Relaxed structures: P63/mmc Hf(10-11) on Pnna BiTaO4(010)

3 cells of Hf(10-11) on 2 of BiTaO4(010), with [1-10-1] along [101]; the film is strained by +4.0% and −1.7% in the plane and −0.9% along its normal. The learned potential PET-MAD placed the film on the substrate, for up to three pairs of terminations. DFT then relaxed up to 6 Å on each side of the interface, with the rest of the substrate held and the rest of the film rigid, and the same atoms of each slab alone.

The interface (Bi16Hf30O64Ta16), relaxed in r2SCAN+rVV10:
126
Lattice="4.963 5.6338 0 -4.963 5.6338 0 0 0 48" pbc="T T F"
Bi -1.386 4.12 6.943
Bi 3.577 4.12 6.943
O -0.611 2.3 7.527
O -0.611 7.934 7.527
O 0.301 4.998 7.669
O 0.301 10.632 7.669
O -2.386 3.676 8.751
O 2.577 3.676 8.751
O -2.518 6.33 8.775
O 2.445 6.33 8.775
Ta -1.252 1.939 9.328
Ta -1.252 7.573 9.328
Ta -3.829 4.866 9.411
Ta 1.134 4.866 9.411
O 0.056 3.455 10.042
O 0.056 9.089 10.042
O -0.023 0.692 10.09
O -0.023 6.326 10.09
O -2.091 7.977 11.095
O 2.872 7.977 11.095
O -2.942 5.131 11.195
O 2.021 5.131 11.195
Bi -1.36 4.225 12.292
Bi 3.603 4.225 12.292
Bi -3.603 7.042 12.292
Bi 1.36 7.042 12.292
O 2.043 3.309 13.435
O -2.043 6.126 13.435
O 2.92 6.126 13.435
O 2.043 8.943 13.435
O 0.035 2.023 14.586
O -0.035 4.84 14.586
O 0.035 7.657 14.586
O -0.035 10.474 14.586
Ta 1.241 3.582 15.231
Ta -1.241 6.398 15.231
Ta 3.722 6.398 15.231
Ta 1.241 9.215 15.231
O -2.446 4.84 15.876
O 2.517 4.84 15.876
O -2.517 7.657 15.876
O 2.446 7.657 15.876
O 0.438 3.309 17.026
O -0.438 6.126 17.026
O 4.525 6.126 17.026
O 0.438 8.943 17.026
Bi 1.121 1.409 18.17
Bi -1.121 4.225 18.17
Bi 1.121 7.042 18.17
Bi -1.121 9.859 18.17
O -0.438 2.325 19.313
O -4.525 5.142 19.313
O 0.438 5.142 19.313
O -0.438 7.959 19.313
O -2.446 3.611 20.464
O 2.517 3.611 20.464
O -2.517 6.427 20.464
O 2.446 6.427 20.464
Ta -1.241 2.052 21.109
Ta -3.722 4.869 21.109
Ta 1.241 4.869 21.109
Ta -1.241 7.686 21.109
O 0.035 0.793 21.754
O -0.035 3.611 21.754
O 0.035 6.427 21.754
O -0.035 9.244 21.754
O -2.043 2.325 22.904
O -2.92 5.142 22.904
O 2.043 5.142 22.904
O -2.043 7.959 22.904
Bi -1.36 4.225 24.047
Bi 3.603 4.225 24.047
Bi -3.603 7.042 24.047
Bi 1.36 7.042 24.047
O -1.979 6.158 25.126
O 3.007 6.17 25.127
O -2.889 3.308 25.174
O 2.049 3.316 25.243
O -0.003 7.747 26.286
O 0.046 10.553 26.253
O 0.066 4.894 26.43
O 0.022 2.126 26.49
Ta -1.246 6.386 26.895
Ta 3.709 6.387 26.913
Ta 1.233 9.226 26.995
Ta 1.302 3.569 27.124
O 2.378 7.583 27.507
O -2.4 4.89 27.564
O 2.63 4.861 27.604
O -2.409 7.672 27.643
O 0.543 9.093 28.795
O 0.639 3.533 29.069
Bi 0.713 6.489 29.219
Bi -4.324 6.178 29.289
O -1.407 1.63 29.893
O -1.131 5.481 30.52
Hf -1.066 3.455 30.628
Hf 2.007 3.415 30.705
Hf 0.299 9.191 30.831
Hf 3.421 6.115 31.516
Hf -2.802 6.038 31.691
Hf 0.261 6.293 31.948
Hf 0.346 2.574 33.241
Hf -1.469 8.178 33.419
Hf 2.11 8.215 33.395
Hf 2.001 5.109 34.062
Hf 0.285 10.8 34.05
Hf -1.399 5.156 34.187
Hf -3.016 6.945 35.9
Hf 0.293 6.945 35.9
Hf 3.601 6.945 35.9
Hf -3.013 3.881 36.354
Hf 0.296 3.881 36.354
Hf -1.358 9.515 36.354
Hf -4.669 5.682 38.284
Hf -1.361 5.682 38.284
Hf 1.948 5.682 38.284
Hf -1.349 2.603 38.807
Hf 1.96 2.603 38.807
Hf 0.306 8.237 38.807
Hf -3.008 4.525 40.602
Hf 0.301 4.525 40.602
Hf 3.609 4.525 40.602
Hf 0.304 1.406 41.037
Hf -1.351 7.04 41.037
Hf 1.958 7.04 41.037

The strained slab of P63/mmc Hf(10-11) alone (Hf30), relaxed in r2SCAN+rVV10:
30
Lattice="4.963 5.6338 0 -4.963 5.6338 0 0 0 23.04" pbc="T T F"
Hf -1.343 3.888 6.603
Hf 1.966 3.888 6.604
Hf 0.312 9.522 6.604
Hf -2.997 6.392 7.037
Hf 0.311 6.391 7.038
Hf 3.62 6.392 7.037
Hf 0.311 2.649 8.884
Hf -1.343 8.282 8.884
Hf 1.965 8.282 8.884
Hf -1.344 5.185 9.357
Hf 1.966 5.186 9.357
Hf 0.311 10.82 9.357
Hf -2.998 6.935 11.292
Hf 0.31 6.935 11.292
Hf 3.619 6.935 11.292
Hf -2.995 3.871 11.746
Hf 0.314 3.871 11.746
Hf -1.341 9.505 11.746
Hf -4.651 5.672 13.676
Hf -1.343 5.672 13.676
Hf 1.966 5.672 13.676
Hf -1.331 2.594 14.199
Hf 1.978 2.594 14.199
Hf 0.323 8.227 14.199
Hf -2.99 4.515 15.994
Hf 0.318 4.515 15.994
Hf 3.627 4.515 15.994
Hf 0.321 1.396 16.429
Hf -1.333 7.03 16.429
Hf 1.976 7.03 16.429
